Relaxed structures from a DFT study of CH3CH(CH3)NC(CH2)NC(CH3)CH3 adsorbed on Ni/Si-terminated NiSi(111)

They can include metastable forms and reference structures, such as a clean host or a free molecule. Learned potentials proposed many of the starting structures, and made any amorphous part.

A slab (C8H15N2Ni56Si64), relaxed in rev-vdW-DF2 with the first 68 atoms held:
145
Lattice="12.7812 0 0 -2.3901 12.0786 0 0 0 25" pbc="T T F"
Si 12.391 1.375 6
Si 5.402 4.395 6
Si 11.195 7.415 6
Si 4.207 10.434 6
Ni 7.761 0.351 6.214
Ni 0.773 3.371 6.214
Ni 6.566 6.391 6.214
Ni -0.422 9.41 6.214
Si 2.795 2.331 6.349
Si 8.588 5.351 6.349
Si 1.6 8.37 6.349
Si 7.393 11.39 6.349
Si 8.068 2.721 6.425
Si 1.08 5.741 6.425
Si 6.873 8.76 6.425
Si -0.115 11.78 6.425
Ni 10.09 1.681 6.56
Ni 3.102 4.701 6.56
Ni 8.895 7.721 6.56
Ni 1.907 10.74 6.56
Si 5.46 0.657 6.774
Si 11.253 3.677 6.774
Si 4.265 6.697 6.774
Si 10.058 9.716 6.774
Ni 4.741 2.824 7.511
Ni 10.534 5.844 7.511
Ni 3.546 8.863 7.511
Ni 9.339 11.883 7.511
Ni 1.213 1.257 7.78
Ni 7.007 4.277 7.78
Ni 0.018 7.296 7.78
Ni 5.811 10.316 7.78
Si 7.483 0.404 8.517
Si 0.494 3.424 8.517
Si 6.288 6.443 8.517
Si -0.701 9.463 8.517
Ni 8.646 2.4 8.731
Ni 1.658 5.42 8.731
Ni 7.451 8.439 8.731
Ni 0.463 11.459 8.731
Si 10.668 1.36 8.866
Si 3.16 1.75 8.942
Si 3.68 4.379 8.866
Si 8.953 4.77 8.942
Si 9.473 7.399 8.866
Si 1.965 7.789 8.942
Si 2.485 10.419 8.866
Si 7.758 10.809 8.942
Ni 5.182 0.71 9.077
Ni 10.975 3.73 9.077
Ni 3.987 6.749 9.077
Ni 9.78 9.769 9.077
Si 6.345 2.706 9.291
Si -0.643 5.725 9.291
Si 5.15 8.745 9.291
Si -1.838 11.765 9.291
Ni -0.167 1.853 10.028
Ni 5.627 4.873 10.028
Ni -1.362 7.892 10.028
Ni 4.432 10.912 10.028
Ni 9.087 0.286 10.296
Ni 2.099 3.305 10.296
Ni 7.892 6.325 10.296
Ni 0.903 9.345 10.296
Si 8.368 2.453 11.033
Si 1.38 5.472 11.033
Si 7.173 8.492 11.033
Si 0.185 11.512 11.033
Ni 3.73 1.437 11.234
Ni 9.519 4.459 11.206
Ni 2.527 7.461 11.236
Ni 8.325 10.506 11.264
Si 5.742 0.37 11.412
Si 11.027 0.797 11.43
Si 11.535 3.397 11.418
Si 4.548 6.405 11.418
Si 10.341 9.427 11.414
Si 4.038 3.793 11.47
Ni -0.953 5.761 11.521
Si 9.819 6.816 11.493
Si 2.83 9.835 11.475
Ni 6.081 2.751 11.614
Ni 4.855 8.781 11.573
Ni -2.134 11.808 11.573
Si 1.431 1.741 11.793
Si 7.253 4.732 11.811
Si 0.232 7.775 11.8
Si 6.034 10.771 11.755
Ni 6.521 6.896 12.536
Ni 7.662 0.901 12.575
Ni -0.509 9.976 12.554
Ni 0.641 3.932 12.668
Ni 9.938 2.364 12.764
Ni 1.745 11.396 12.835
Ni 2.954 5.335 12.869
Ni 8.743 8.377 12.853
Si 3.351 1.353 13.613
Si 2.204 7.406 13.632
Ni 11.453 0.462 13.653
Ni 4.506 3.453 13.698
Ni 10.366 6.538 13.731
Ni 3.332 9.488 13.698
Si 7.977 10.429 13.663
Si 9.396 4.402 13.846
Si -0.362 5.608 13.781
Si 5.253 8.328 13.932
Ni 5.642 10.608 13.919
Si -1.782 11.442 13.941
Ni 1.009 1.635 13.98
Si 6.316 2.172 14.041
Ni 6.957 4.601 14.047
Si 4.938 5.817 14.009
Ni -0.129 7.811 14.012
Si 10.672 8.937 14.033
Si 3.697 11.821 14.007
Si 11.79 2.796 14.131
Si 9.242 0.555 14.186
Si 8.134 6.568 14.223
Si 1.14 9.652 14.239
Si 2.296 3.526 14.302
N 7.254 3.061 15.419
N 9.559 3.46 15.607
C 8.574 2.603 15.78
C 11.002 3.263 15.94
C 8.711 1.163 16.009
H 7.76 0.675 16.238
H 5.468 3.74 16.222
H 11.037 5.455 16.157
H 11.365 1.118 16.425
H -0.23 4.638 16.63
C 11.453 4.556 16.631
H 9.484 0.844 16.708
C 6.407 3.363 16.661
H 5.641 1.324 16.885
C 11.404 2.117 16.88
H 7.262 5.351 16.896
H -0.323 2.286 17.149
C 6.061 2.134 17.502
C 7.038 4.463 17.505
H 11.114 4.544 17.682
H 10.815 2.136 17.814
H 7.97 4.125 17.982
H 6.926 1.748 18.06
H 5.295 2.425 18.235
H 6.335 4.753 18.3

A slab (C8H15N2Ni56Si64), relaxed in rev-vdW-DF2 with the first 68 atoms held:
145
Lattice="12.7812 0 0 -2.3901 12.0786 0 0 0 25" pbc="T T F"
Si 12.391 1.375 6
Si 5.402 4.395 6
Si 11.195 7.415 6
Si 4.207 10.434 6
Ni 7.761 0.351 6.214
Ni 0.773 3.371 6.214
Ni 6.566 6.391 6.214
Ni -0.422 9.41 6.214
Si 2.795 2.331 6.349
Si 8.588 5.351 6.349
Si 1.6 8.37 6.349
Si 7.393 11.39 6.349
Si 8.068 2.721 6.425
Si 1.08 5.741 6.425
Si 6.873 8.76 6.425
Si -0.115 11.78 6.425
Ni 10.09 1.681 6.56
Ni 3.102 4.701 6.56
Ni 8.895 7.721 6.56
Ni 1.907 10.74 6.56
Si 5.46 0.657 6.774
Si 11.253 3.677 6.774
Si 4.265 6.697 6.774
Si 10.058 9.716 6.774
Ni 4.741 2.824 7.511
Ni 10.534 5.844 7.511
Ni 3.546 8.863 7.511
Ni 9.339 11.883 7.511
Ni 1.213 1.257 7.78
Ni 7.007 4.277 7.78
Ni 0.018 7.296 7.78
Ni 5.811 10.316 7.78
Si 7.483 0.404 8.517
Si 0.494 3.424 8.517
Si 6.288 6.443 8.517
Si -0.701 9.463 8.517
Ni 8.646 2.4 8.731
Ni 1.658 5.42 8.731
Ni 7.451 8.439 8.731
Ni 0.463 11.459 8.731
Si 10.668 1.36 8.866
Si 3.16 1.75 8.942
Si 3.68 4.379 8.866
Si 8.953 4.77 8.942
Si 9.473 7.399 8.866
Si 1.965 7.789 8.942
Si 2.485 10.419 8.866
Si 7.758 10.809 8.942
Ni 5.182 0.71 9.077
Ni 10.975 3.73 9.077
Ni 3.987 6.749 9.077
Ni 9.78 9.769 9.077
Si 6.345 2.706 9.291
Si -0.643 5.725 9.291
Si 5.15 8.745 9.291
Si -1.838 11.765 9.291
Ni -0.167 1.853 10.028
Ni 5.627 4.873 10.028
Ni -1.362 7.892 10.028
Ni 4.432 10.912 10.028
Ni 9.087 0.286 10.296
Ni 2.099 3.305 10.296
Ni 7.892 6.325 10.296
Ni 0.903 9.345 10.296
Si 8.368 2.453 11.033
Si 1.38 5.472 11.033
Si 7.173 8.492 11.033
Si 0.185 11.512 11.033
Ni 9.521 4.463 11.226
Ni 2.55 7.451 11.206
Ni 8.328 10.479 11.225
Ni 3.722 1.439 11.254
Si 5.722 0.355 11.409
Si 11.529 3.386 11.411
Si 4.019 3.82 11.443
Si 4.577 6.426 11.42
Si 10.345 9.429 11.409
Si 11.016 0.772 11.489
Si 9.834 6.83 11.456
Si 2.84 9.816 11.463
Ni 6.046 2.737 11.559
Ni -0.931 5.769 11.573
Ni 4.877 8.776 11.587
Ni -2.134 11.8 11.568
Si 1.427 1.725 11.793
Si 7.236 4.735 11.806
Si 0.263 7.763 11.786
Si 6.051 10.779 11.773
Ni 7.678 0.862 12.491
Ni 0.692 3.905 12.531
Ni -0.497 9.948 12.531
Ni 6.436 6.946 12.739
Ni 9.935 2.337 12.849
Ni 8.753 8.398 12.844
Ni 1.738 11.375 12.83
Ni 2.975 5.343 12.902
Si 3.342 1.304 13.649
Ni 4.47 3.388 13.634
Si 9.237 4.421 13.584
Si 2.261 7.431 13.575
Si 7.974 10.428 13.638
Ni 11.48 0.457 13.719
Ni 10.333 6.512 13.673
Ni 3.322 9.55 13.675
Si 6.353 2.202 13.875
Si -0.504 5.377 13.926
Ni 5.635 10.733 13.946
Si -1.763 11.395 13.936
Ni 1.014 1.602 13.986
Si 11.872 2.854 14.025
Ni 6.885 4.432 14.025
Ni -0.126 7.653 13.97
Si 10.716 8.879 13.992
Si 3.681 11.868 14.031
Si 4.926 5.659 14.064
Si 5.273 8.497 14.115
Si 9.264 0.541 14.23
Si 2.279 3.506 14.237
Si 1.102 9.565 14.227
Si 8.162 6.652 14.278
N 5.372 6.262 15.762
C 6.626 5.7 16.019
N 7.779 6.526 16.008
H 2.959 7.084 15.992
C 5.08 7.687 15.959
C 6.7 4.309 16.195
H 10.599 5.725 16.355
H 5.794 3.785 16.5
H 7.644 3.853 16.483
C 3.657 7.751 16.522
H 3.255 8.774 16.486
H 6.942 8.754 16.496
H 9.915 8.152 16.591
H 9.475 4.406 16.737
C 5.971 8.482 16.917
C 9.827 5.394 17.065
C 8.709 6.439 17.174
H 5.439 9.413 17.167
C 9.337 7.804 17.462
H 3.689 7.415 17.574
H 8.592 8.567 17.714
H 6.133 7.92 17.855
H 10.304 5.271 18.049
H 8.056 6.161 18.022
H 10.04 7.716 18.304

A slab (C8H15N2Ni56Si64), relaxed in rev-vdW-DF2 with the first 68 atoms held:
145
Lattice="12.7812 0 0 -2.3901 12.0786 0 0 0 25" pbc="T T F"
Si 12.391 1.375 6
Si 5.402 4.395 6
Si 11.195 7.415 6
Si 4.207 10.434 6
Ni 7.761 0.351 6.214
Ni 0.773 3.371 6.214
Ni 6.566 6.391 6.214
Ni -0.422 9.41 6.214
Si 2.795 2.331 6.349
Si 8.588 5.351 6.349
Si 1.6 8.37 6.349
Si 7.393 11.39 6.349
Si 8.068 2.721 6.425
Si 1.08 5.741 6.425
Si 6.873 8.76 6.425
Si -0.115 11.78 6.425
Ni 10.09 1.681 6.56
Ni 3.102 4.701 6.56
Ni 8.895 7.721 6.56
Ni 1.907 10.74 6.56
Si 5.46 0.657 6.774
Si 11.253 3.677 6.774
Si 4.265 6.697 6.774
Si 10.058 9.716 6.774
Ni 4.741 2.824 7.511
Ni 10.534 5.844 7.511
Ni 3.546 8.863 7.511
Ni 9.339 11.883 7.511
Ni 1.213 1.257 7.78
Ni 7.007 4.277 7.78
Ni 0.018 7.296 7.78
Ni 5.811 10.316 7.78
Si 7.483 0.404 8.517
Si 0.494 3.424 8.517
Si 6.288 6.443 8.517
Si -0.701 9.463 8.517
Ni 8.646 2.4 8.731
Ni 1.658 5.42 8.731
Ni 7.451 8.439 8.731
Ni 0.463 11.459 8.731
Si 10.668 1.36 8.866
Si 3.16 1.75 8.942
Si 3.68 4.379 8.866
Si 8.953 4.77 8.942
Si 9.473 7.399 8.866
Si 1.965 7.789 8.942
Si 2.485 10.419 8.866
Si 7.758 10.809 8.942
Ni 5.182 0.71 9.077
Ni 10.975 3.73 9.077
Ni 3.987 6.749 9.077
Ni 9.78 9.769 9.077
Si 6.345 2.706 9.291
Si -0.643 5.725 9.291
Si 5.15 8.745 9.291
Si -1.838 11.765 9.291
Ni -0.167 1.853 10.028
Ni 5.627 4.873 10.028
Ni -1.362 7.892 10.028
Ni 4.432 10.912 10.028
Ni 9.087 0.286 10.296
Ni 2.099 3.305 10.296
Ni 7.892 6.325 10.296
Ni 0.903 9.345 10.296
Si 8.368 2.453 11.033
Si 1.38 5.472 11.033
Si 7.173 8.492 11.033
Si 0.185 11.512 11.033
Ni 8.326 10.469 11.222
Ni 3.735 1.434 11.267
Ni 9.513 4.46 11.251
Ni 2.517 7.499 11.286
Si 5.734 0.338 11.418
Si 11.518 3.376 11.404
Si 4.039 3.799 11.406
Si 4.506 6.408 11.409
Si 10.343 9.409 11.433
Si 11.014 0.765 11.489
Ni 6.05 2.703 11.541
Si 9.82 6.827 11.495
Ni 4.885 8.754 11.548
Si 2.876 9.812 11.455
Ni -0.953 5.757 11.602
Ni -2.135 11.778 11.572
Si 1.436 1.696 11.779
Si 7.233 4.718 11.783
Si 0.234 7.734 11.781
Si 6.036 10.794 11.765
Ni 7.677 0.899 12.527
Ni 0.675 3.876 12.491
Ni -0.477 9.901 12.549
Ni 6.415 6.929 12.608
Ni 2.898 5.293 12.819
Ni 1.773 11.303 12.832
Ni 9.952 2.342 12.856
Ni 8.727 8.387 12.893
Ni 4.48 3.303 13.585
Si 9.166 4.361 13.637
Si 7.997 10.471 13.605
Ni 11.506 0.455 13.721
Si 3.363 1.213 13.66
Ni 3.484 9.419 13.661
Ni 10.251 6.47 13.767
Si 6.45 2.296 13.931
Si 4.801 5.573 13.922
Si 5.679 8.655 13.93
Ni 5.668 10.856 13.949
Si -1.763 11.341 13.942
Ni 1.033 1.536 13.979
Si 11.922 2.819 14.037
Ni 6.805 4.566 13.975
Si -0.59 5.296 13.964
Ni -0.117 7.54 13.993
Si 10.737 8.823 14.041
Si 1.257 9.347 14.025
Si 3.667 11.872 14.028
Si 2.284 3.422 14.099
Si 8.03 6.55 14.177
Si 2.37 7.164 14.155
Si 9.3 0.616 14.26
N 6.985 6.088 15.63
N 4.627 6.349 15.594
C 5.823 6.912 15.892
C 3.238 6.824 15.957
C 6.062 8.304 16.015
H 2.667 4.706 16.139
H 7.088 8.601 16.247
H 8.4 4.818 16.443
H 5.304 8.95 16.447
H 3.405 8.99 16.354
C 2.577 5.655 16.695
H 6.129 3.847 16.868
C 7.596 5.454 16.854
H 1.507 5.859 16.85
C 3.14 8.049 16.86
H 8.951 7.117 17.246
H 2.089 8.149 17.171
C 6.588 4.561 17.568
H 3.057 5.496 17.677
C 8.231 6.483 17.787
H 3.747 7.932 17.775
H 5.785 5.156 18.032
H 7.473 7.128 18.257
H 7.095 3.996 18.363
H 8.775 5.962 18.588

A slab (C8H15N2Ni56Si64), relaxed in rev-vdW-DF2 with the first 68 atoms held:
145
Lattice="12.7812 0 0 -2.3901 12.0786 0 0 0 25" pbc="T T F"
Si 12.391 1.375 6
Si 5.402 4.395 6
Si 11.195 7.415 6
Si 4.207 10.434 6
Ni 7.761 0.351 6.214
Ni 0.773 3.371 6.214
Ni 6.566 6.391 6.214
Ni -0.422 9.41 6.214
Si 2.795 2.331 6.349
Si 8.588 5.351 6.349
Si 1.6 8.37 6.349
Si 7.393 11.39 6.349
Si 8.068 2.721 6.425
Si 1.08 5.741 6.425
Si 6.873 8.76 6.425
Si -0.115 11.78 6.425
Ni 10.09 1.681 6.56
Ni 3.102 4.701 6.56
Ni 8.895 7.721 6.56
Ni 1.907 10.74 6.56
Si 5.46 0.657 6.774
Si 11.253 3.677 6.774
Si 4.265 6.697 6.774
Si 10.058 9.716 6.774
Ni 4.741 2.824 7.511
Ni 10.534 5.844 7.511
Ni 3.546 8.863 7.511
Ni 9.339 11.883 7.511
Ni 1.213 1.257 7.78
Ni 7.007 4.277 7.78
Ni 0.018 7.296 7.78
Ni 5.811 10.316 7.78
Si 7.483 0.404 8.517
Si 0.494 3.424 8.517
Si 6.288 6.443 8.517
Si -0.701 9.463 8.517
Ni 8.646 2.4 8.731
Ni 1.658 5.42 8.731
Ni 7.451 8.439 8.731
Ni 0.463 11.459 8.731
Si 10.668 1.36 8.866
Si 3.16 1.75 8.942
Si 3.68 4.379 8.866
Si 8.953 4.77 8.942
Si 9.473 7.399 8.866
Si 1.965 7.789 8.942
Si 2.485 10.419 8.866
Si 7.758 10.809 8.942
Ni 5.182 0.71 9.077
Ni 10.975 3.73 9.077
Ni 3.987 6.749 9.077
Ni 9.78 9.769 9.077
Si 6.345 2.706 9.291
Si -0.643 5.725 9.291
Si 5.15 8.745 9.291
Si -1.838 11.765 9.291
Ni -0.167 1.853 10.028
Ni 5.627 4.873 10.028
Ni -1.362 7.892 10.028
Ni 4.432 10.912 10.028
Ni 9.087 0.286 10.296
Ni 2.099 3.305 10.296
Ni 7.892 6.325 10.296
Ni 0.903 9.345 10.296
Si 8.368 2.453 11.033
Si 1.38 5.472 11.033
Si 7.173 8.492 11.033
Si 0.185 11.512 11.033
Ni 9.527 4.458 11.238
Ni 8.328 10.467 11.209
Ni 3.73 1.438 11.263
Ni 2.527 7.491 11.293
Si 5.726 0.344 11.409
Si 11.525 3.374 11.4
Si 4.045 3.802 11.405
Si 4.535 6.418 11.44
Si 10.326 9.39 11.441
Si 2.879 9.807 11.443
Si 11.02 0.758 11.479
Si 9.817 6.816 11.509
Ni 6.065 2.718 11.564
Ni -0.951 5.756 11.598
Ni 4.889 8.749 11.554
Ni -2.135 11.769 11.571
Si 7.25 4.729 11.715
Si 6.036 10.782 11.748
Si 1.431 1.695 11.778
Si 0.242 7.73 11.778
Ni 7.67 0.882 12.505
Ni 0.674 3.88 12.493
Ni -0.491 9.893 12.544
Ni 6.409 6.961 12.715
Ni 9.955 2.332 12.835
Ni 2.925 5.297 12.824
Ni 1.756 11.294 12.815
Ni 8.708 8.341 12.91
Ni 4.463 3.293 13.589
Si 9.18 4.336 13.636
Si 7.973 10.447 13.573
Ni 11.498 0.438 13.71
Si 3.345 1.205 13.652
Ni 3.458 9.445 13.658
Ni 6.813 4.404 13.83
Ni 10.23 6.445 13.775
Si 4.868 5.552 13.933
Ni 5.658 10.862 13.919
Si -1.779 11.325 13.943
Ni 1.022 1.526 13.977
Si 6.361 2.184 13.958
Si 11.913 2.807 14.029
Si -0.602 5.29 13.961
Ni -0.123 7.533 13.983
Si 10.717 8.799 14.017
Si 1.235 9.348 14.028
Si 3.649 11.836 14.011
Si 2.276 3.42 14.094
Si 2.384 7.183 14.124
Si 5.598 8.688 14.147
Si 9.296 0.617 14.229
Si 7.981 6.417 14.279
N 4.686 6.38 15.556
C 3.278 6.841 15.905
C 5.836 6.969 16.014
N 5.876 8.322 15.976
H 2.731 4.713 16.08
C 7.093 6.224 16.133
H 8.184 10.294 16.12
H 8.663 8.591 16.3
H 3.504 8.986 16.343
H 6.978 5.158 16.366
C 2.638 5.659 16.64
H 5.764 11.003 16.628
H 1.567 5.852 16.807
H 7.797 6.696 16.833
C 3.176 8.054 16.819
C 8.095 9.408 16.765
C 6.633 9.052 17.045
H 2.116 8.172 17.095
C 5.859 10.301 17.47
H 3.131 5.502 17.615
H 8.582 9.659 17.721
H 3.751 7.905 17.75
H 4.854 10.058 17.835
H 6.624 8.347 17.895
H 6.41 10.813 18.274
